Relaxed surfaces of Ca2As2O7 (Fd-3m)

Miller indices refer to the conventional cell with roughly a = 9.8 Å. A slab's termination, or an adsorbate's site, needn't be the most stable one. Unless it was free, the lattice is the bulk crystal's, which may come from another functional.

A (110) slab (12 As, 12 Ca and 42 O atoms), relaxed in r2SCAN with the first 22 atoms held:
66
Lattice="6.9465 0 0 0 9.8238 0 0 0 24.0882" pbc="T T F"
O 3.858 1.228 10.983
O 6.561 1.228 10.983
O 0.385 8.596 10.983
O 3.088 8.596 10.983
Ca 1.737 2.456 11.368
As 5.21 2.456 11.368
As 1.737 7.368 11.368
Ca 5.21 7.368 11.368
O 3.858 3.684 11.754
O 6.561 3.684 11.754
O 0.385 6.14 11.754
O 3.088 6.14 11.754
Ca 0 0 13.105
Ca 3.473 0 13.105
O 1.737 1.228 13.105
O 5.21 1.773 13.105
O 1.737 4.229 13.105
As 0 4.912 13.105
As 3.473 4.912 13.105
O 5.21 5.595 13.105
O 1.737 8.051 13.105
O 5.21 8.596 13.105
O 3.916 3.384 7.402
O 6.505 3.383 7.4
O 0.442 6.441 7.4
O 3.031 6.44 7.402
Ca 1.737 2.315 7.749
Ca 5.209 7.509 7.749
As 5.21 2.479 8.068
As 1.736 7.345 8.068
O 3.889 1.168 8.3
O 6.531 1.167 8.3
O 0.415 8.656 8.3
O 3.058 8.656 8.3
Ca 0 4.912 9.304
Ca 3.473 4.912 9.311
O 1.736 3.61 9.435
O 5.21 6.214 9.435
As 0 0 9.607
As 3.473 0 9.607
O 1.737 0.717 9.647
O 5.209 9.107 9.647
O 5.211 3.185 9.713
O 1.736 6.639 9.713
O 3.826 3.713 14.43
O 6.62 3.704 14.436
O 0.326 6.119 14.436
O 3.12 6.11 14.43
Ca 1.739 2.513 14.905
As 5.234 2.579 14.86
As 1.713 7.245 14.86
Ca 5.207 7.311 14.905
O 3.846 1.26 15.12
O 3.1 8.564 15.12
O 6.596 1.216 15.258
O 0.351 8.607 15.258
As 3.473 0 16.247
As 0 0 16.544
O 5.199 3.144 16.465
O 1.748 6.68 16.465
Ca 0 4.912 16.677
Ca 3.473 4.912 16.655
O 1.723 3.656 16.806
O 5.223 6.168 16.806
O 2.063 0.525 16.953
O 4.883 9.299 16.953

A (100) slab (12 As, 12 Ca and 42 O atoms), relaxed in r2SCAN with the first 29 atoms held:
66
Lattice="6.9465 0 0 0 6.9465 0 0 0 29.7557" pbc="T T F"
O 5.21 3.473 11.877
O 3.858 1.351 12.422
O 6.561 1.351 12.422
O 1.737 3.473 12.422
O 3.858 5.595 12.422
O 6.561 5.595 12.422
O 1.737 0 12.967
As 0 0 13.65
As 3.473 0 13.65
Ca 0 3.473 13.65
Ca 3.473 3.473 13.65
O 5.21 0 14.333
O 0.385 1.351 14.878
O 3.088 1.351 14.878
O 5.21 3.473 14.878
O 0.385 5.595 14.878
O 3.088 5.595 14.878
O 1.737 3.473 15.423
As 1.737 1.737 16.106
Ca 5.21 1.737 16.106
As 1.737 5.21 16.106
Ca 5.21 5.21 16.106
O 1.737 0 16.789
O 5.21 0 17.334
O 0.385 2.122 17.334
O 3.088 2.122 17.334
O 0.385 4.825 17.334
O 3.088 4.825 17.334
O 5.21 3.473 17.878
O 3.43 3.753 7.303
O 0.345 2.029 7.616
O 4.394 6.458 7.682
O 6.009 4.325 7.778
Ca 2.8 1.608 8.101
As 4.312 4.852 8.127
Ca 6.609 0.029 8.612
As 0.067 3.242 8.794
O 1.64 3.491 9.327
O 1.701 0.112 9.499
O 4.013 4.799 9.869
O 3.898 2.031 10.022
O 6.487 2.047 10.001
O 6.609 4.819 10.084
O 5.292 6.915 10.561
Ca 1.834 5.211 10.93
Ca 1.771 1.706 11.13
As 5.128 1.696 11.171
As 5.286 5.215 11.193
As 0.036 3.426 18.614
As 3.488 3.53 18.567
Ca 0.055 0.012 18.653
Ca 3.388 6.921 18.671
O 1.778 3.484 19.266
O 3.849 4.837 19.645
O 6.607 2.15 19.7
O 6.561 4.83 19.73
O 3.895 2.087 19.761
O 1.666 6.791 20.378
Ca 2.369 4.823 21.283
As 4.242 2.175 21.478
As 6.168 4.892 21.51
Ca 0.713 1.598 21.569
O 5.346 1.029 21.903
O 4.733 3.807 21.881
O 0.468 3.906 22.119
O 2.769 2.218 22.241

A (331) slab (20 As, 20 Ca and 70 O atoms), relaxed in r2SCAN with the first 43 atoms held:
110
Lattice="6.9465 0 0 3.4732 15.1395 0 0 0 26.7885" pbc="T T F"
As 3.473 4.781 11.297
As 6.946 4.781 11.297
As 5.21 12.351 11.297
Ca 8.683 12.351 11.297
O 1.737 4.116 11.454
O 5.21 1.725 12.017
O 3.858 11.244 11.954
O 6.561 11.244 11.954
O 1.737 1.195 12.142
O 3.088 6.286 12.331
O 7.332 6.286 12.331
Ca 0 0 12.424
Ca 3.473 0 12.424
As 1.737 7.57 12.424
Ca 5.21 7.57 12.424
O 3.088 8.853 12.517
O 7.332 8.853 12.517
O 8.683 13.944 12.706
O 5.21 13.414 12.831
O 3.858 3.896 12.894
O 6.561 3.896 12.894
O 8.683 11.024 13.394
Ca 1.737 2.789 13.551
As 5.21 2.789 13.551
As 3.473 10.359 13.551
As 6.946 10.359 13.551
O 5.21 9.694 13.708
O 3.858 1.682 14.208
O 6.561 1.682 14.208
O 1.737 7.303 14.271
O 5.21 6.773 14.396
O 3.858 11.864 14.585
O 6.561 11.864 14.585
Ca 3.473 5.578 14.678
Ca 6.946 5.578 14.678
As 5.21 13.147 14.678
Ca 8.683 13.147 14.678
O 3.858 14.431 14.771
O 6.561 14.431 14.771
O 1.737 4.382 14.96
O 5.21 3.852 15.085
O 3.088 9.473 15.148
O 7.332 9.473 15.148
O 5.212 5.138 7.319
O 1.735 5.589 7.663
Ca 3.474 3.989 7.849
Ca 6.951 3.976 7.858
O 1.752 2.693 7.997
O 4.507 14.524 8.175
O 5.214 2.312 8.423
O 3.074 7.792 8.493
O 7.344 7.794 8.495
Ca 5.211 6.779 8.827
As 1.735 6.779 8.939
O 8.771 13.706 9.06
As 7.019 14.373 9.107
As 3.366 14.407 9.308
O 8.67 10.885 9.687
O 3.151 5.589 9.759
O 7.269 5.59 9.76
O 5.189 11.452 9.846
Ca 3.451 9.626 9.957
Ca 6.958 9.621 9.969
O 3.854 0.719 10.069
O 6.576 0.761 10.133
Ca 1.734 2.074 10.137
As 5.186 2.123 10.114
O 3.804 3.26 10.327
O 6.593 3.265 10.326
O 5.205 8.4 10.324
O 8.683 7.864 10.68
O 3.823 13.528 10.746
O 6.566 13.546 10.665
O 5.209 5.424 11.199
O 1.733 1.492 15.614
As 8.686 8.43 15.691
As 3.452 0.771 15.806
As 6.967 0.776 15.799
Ca 5.211 8.435 15.805
O 5.221 0.152 15.99
O 7.386 7.283 16.372
O 3.133 7.298 16.52
O 5.182 12.838 16.461
O 6.589 2.306 16.848
As 5.237 3.443 16.783
O 8.584 12.421 16.807
O 3.861 2.324 16.852
Ca 1.741 3.503 16.931
Ca 3.423 11.254 17.114
O 6.591 4.746 17.273
O 3.857 4.754 17.333
O 8.63 9.41 17.322
Ca 6.813 11.259 17.264
O 6.53 15.128 17.344
O 0.404 0.004 17.386
O 5.074 9.868 17.476
As 7.061 6.413 17.851
O 5.393 6.948 17.906
As 5.137 13.876 17.934
As 3.423 6.326 17.985
O 1.71 5.609 18.074
Ca 8.622 14.061 18.133
O 3.823 13.102 18.704
O 6.439 13.219 18.804
As 8.343 9.174 19.068
O 7.471 7.623 19.183
Ca 5.025 8.89 19.355
O 3.466 6.988 19.483
O 7.097 10.185 19.462
O 2.824 9.57 19.771

A (111) slab (8 As, 8 Ca and 28 O atoms), relaxed in r2SCAN with the first 18 atoms held:
44
Lattice="6.9465 0 0 -3.4732 6.0158 0 0 0 24.9456" pbc="T T F"
O 0.385 2.228 10.975
O 3.088 2.228 10.975
O 1.737 4.568 10.975
As 1.737 1.003 11.369
Ca 5.21 1.003 11.369
As 0 4.011 11.369
As 3.473 4.011 11.369
O -1.737 3.453 11.764
O -3.088 5.793 11.764
O -0.385 5.793 11.764
O 1.737 1.447 13.182
O 0.385 3.788 13.182
O 3.088 3.788 13.182
O 5.21 1.003 13.496
Ca 0 0 14.205
Ca 3.473 0 14.205
Ca -1.737 3.008 14.205
As 1.737 3.008 14.205
O 1.737 3.008 7.47
O -1.736 3.468 7.669
O -3.075 5.786 7.669
O -0.398 5.786 7.669
Ca 0.026 2.02 8.347
Ca 3.447 2.02 8.347
Ca 1.737 4.983 8.347
As -1.737 5.013 8.477
O 5.21 1.003 9.109
O 1.737 0.612 9.642
O -0.337 4.205 9.642
O 3.811 4.206 9.642
O -1.732 5.011 15.143
O 0.367 2.235 15.193
O 1.721 4.581 15.193
O 3.007 2.274 15.407
O 6.461 0.28 16.706
As -0.013 2.077 16.904
As 1.668 4.988 16.904
O 3.864 0.111 17
O 5.309 2.614 17
Ca -1.755 5.024 17.218
As 3.24 2.14 17.256
O 0.414 3.772 17.459
O 1.451 1.447 17.644
O 2.945 4.036 17.644
